Relaxed structures: Cr4GeSe8

One point defect at a time was put into Cr4GeSe8: Se-on-Cr antisite; Se vacancy (3-fold site); Se interstitial. The perfect cell has 26 atoms. Its lattice was held, and the atoms relaxed.

Cr4GeSe8 (F-43m), spin-polarized, relaxed in r2SCAN:
{"group": "F-43m", "cell": {"a": 10.49}, "sites": [["Cr", "16e", 0.1168, 0.1168, 0.3832], ["Ge", "4a", 0, 0, 0], ["Se", "16e", 0.1181, 0.1181, 0.6181], ["Se", "16e", 0.1347, 0.1347, 0.1347]]}

A neutral Se-on-Cr antisite in Cr4GeSe8 (F-43m), 26-atom cell, spin-polarized, relaxed in r2SCAN:
26
Lattice="0 5.2449 -5.2449 0 5.2449 5.2449 10.4898 0 0" pbc="T T T"
Ge 10.46 5.225 -5.225
Cr 4.036 3.979 -3.979
Se 6.507 3.997 -3.997
Cr 6.525 6.471 -3.986
Se 4.013 6.481 -3.945
Se 1.43 3.808 -3.808
Se 1.291 1.419 -1.419
Se 3.806 3.947 -1.435
Se 6.686 6.693 -1.448
Se 4.073 1.17 -1.17
Se 6.553 1.244 -1.244
Cr 1.207 4.017 -1.23
Se 9.233 4.017 -1.242
Se 1.222 6.488 -1.243
Cr 9.251 6.485 -1.24
Se 4.013 9.19 -1.236
Cr 6.525 9.231 -1.226
Ge 5.272 5.272 -0.027
Se 1.221 4.011 1.234
Cr 9.242 4.021 1.224
Cr 1.207 6.475 1.228
Se 9.233 6.487 1.228
Se 3.806 6.68 1.298
Se 9.063 1.433 1.425
Se 6.676 3.817 1.427
Se 9.063 3.819 3.812

A neutral Se-on-Cr antisite in Cr4GeSe8 (F-43m), 26-atom cell, spin-polarized, relaxed in PBEsol:
26
Lattice="0 5.1588 -5.1588 0 5.1588 5.1588 10.3171 0 0" pbc="T T T"
Ge 10.291 5.134 -5.134
Cr 3.969 3.915 -3.915
Se 6.415 3.912 -3.912
Cr 6.422 6.36 -3.917
Se 3.945 6.382 -3.842
Se 1.426 3.718 -3.718
Se 1.261 1.444 -1.444
Se 3.694 3.875 -1.436
Se 6.612 6.591 -1.432
Se 3.97 1.183 -1.183
Se 6.475 1.228 -1.228
Se 9.055 3.931 -1.247
Cr 1.173 3.96 -1.208
Se 1.226 6.404 -1.245
Cr 9.11 6.371 -1.212
Se 3.945 9.001 -1.223
Cr 6.422 9.076 -1.201
Ge 5.197 5.171 -0.012
Se 1.227 3.927 1.232
Cr 9.103 3.965 1.194
Cr 1.173 6.367 1.199
Se 9.055 6.405 1.228
Se 3.694 6.595 1.283
Se 8.908 1.442 1.432
Se 6.607 3.726 1.432
Se 8.908 3.727 3.716

A neutral Se vacancy (3-fold site) in Cr4GeSe8 (F-43m), 26-atom cell, spin-polarized, relaxed in r2SCAN:
25
Lattice="0 5.2449 -5.2449 0 5.2449 5.2449 10.4898 0 0" pbc="T T T"
Cr 3.903 4.031 -4.031
Se 4.022 6.472 -3.995
Se 1.393 3.82 -3.82
Se 9.056 6.629 -3.821
Se 3.837 3.811 -1.456
Se 1.43 1.415 -1.415
Se 6.678 6.678 -1.433
Se 9.056 9.066 -1.384
Cr 4.018 1.227 -1.227
Se 6.495 1.227 -1.227
Cr 1.241 4.004 -1.222
Se 9.257 4 -1.223
Se 1.242 6.47 -1.225
Cr 9.265 6.467 -1.222
Se 4.022 9.24 -1.227
Ge 10.487 0.012 -0.012
Ge 5.218 5.269 -0.024
Cr 6.469 1.323 1.222
Se 1.253 3.998 1.246
Cr 9.274 3.996 1.249
Cr 1.241 6.467 1.241
Se 9.257 6.468 1.245
Se 6.688 3.833 1.412
Se 3.837 6.7 1.434
Cr 6.469 4.023 3.922

A neutral Se vacancy (3-fold site) in Cr4GeSe8 (F-43m), 26-atom cell, spin-polarized, relaxed in PBEsol:
25
Lattice="0 5.1588 -5.1588 0 5.1588 5.1588 10.3171 0 0" pbc="T T T"
Cr 3.839 3.973 -3.973
Se 3.929 6.39 -3.912
Se 1.391 3.711 -3.711
Se 8.875 6.562 -3.727
Se 3.75 3.729 -1.455
Se 1.437 1.42 -1.42
Se 6.582 6.589 -1.43
Se 8.875 8.885 -1.403
Cr 3.955 1.206 -1.206
Se 6.411 1.223 -1.223
Cr 1.225 3.935 -1.184
Se 9.095 3.918 -1.219
Se 1.236 6.379 -1.22
Cr 9.109 6.363 -1.204
Se 3.929 9.071 -1.231
Ge 10.312 0.004 -0.004
Ge 5.131 5.18 -0.022
Cr 6.351 1.306 1.198
Cr 9.146 3.932 1.227
Cr 1.225 6.343 1.224
Se 9.095 6.378 1.241
Se 1.269 3.901 1.258
Se 6.616 3.759 1.4
Se 3.75 6.614 1.43
Cr 6.351 3.961 3.853

A neutral Se interstitial in Cr4GeSe8 (F-43m), 26-atom cell, spin-polarized, relaxed in r2SCAN:
27
Lattice="0 5.2449 -5.2449 0 5.2449 5.2449 10.4898 0 0" pbc="T T T"
Se 6.493 3.998 -3.962
Cr 6.379 6.455 -3.961
Cr 4.033 3.981 -3.924
Se 3.935 6.445 -3.898
Se 0.77 6.521 -2.394
Se 3.863 3.713 -1.356
Cr 9.067 6.511 -1.37
Se 6.542 6.648 -1.36
Se 1.378 1.498 -1.311
Se 9.265 4.048 -1.304
Cr 1.282 4.167 -1.291
Se 6.425 1.219 -1.172
Cr 6.441 9.249 -1.183
Cr 3.966 1.198 -1.093
Se 3.976 9.244 -1.148
Se 2.365 6.468 -0.775
Ge 10.422 10.432 0.004
Ge 5.227 5.189 0.085
Se 9.364 6.544 1.089
Se 1.199 4.034 1.209
Cr 9.226 4.078 1.152
Se 8.863 1.476 1.272
Cr 1.327 6.476 1.428
Se 1.488 8.969 1.449
Se 6.645 3.817 1.451
Se 3.95 6.643 1.634
Se 8.983 3.852 3.734

A neutral Se interstitial in Cr4GeSe8 (F-43m), 26-atom cell, spin-polarized, relaxed in PBEsol:
27
Lattice="0 5.1588 -5.1588 0 5.1588 5.1588 10.3171 0 0" pbc="T T T"
Se 6.412 3.909 -3.895
Cr 6.22 6.336 -3.919
Cr 3.975 3.95 -3.845
Se 3.813 6.391 -3.771
Se 0.766 6.388 -2.397
Se 3.764 3.616 -1.353
Cr 8.92 6.395 -1.364
Se 6.461 6.578 -1.404
Se 1.389 1.506 -1.278
Se 9.107 3.954 -1.317
Cr 1.272 4.152 -1.278
Se 6.339 1.217 -1.187
Cr 6.339 9.095 -1.186
Se 3.892 9.074 -1.141
Cr 3.91 1.173 -1.015
Se 2.381 6.343 -0.742
Ge 10.261 10.251 0.023
Ge 5.109 5.141 0.077
Cr 9.068 3.994 1.114
Se 9.214 6.439 1.068
Se 1.192 3.936 1.197
Se 8.667 1.466 1.259
Se 6.541 3.72 1.438
Cr 1.325 6.354 1.431
Se 1.497 8.792 1.45
Se 3.865 6.594 1.684
Se 8.822 3.763 3.639
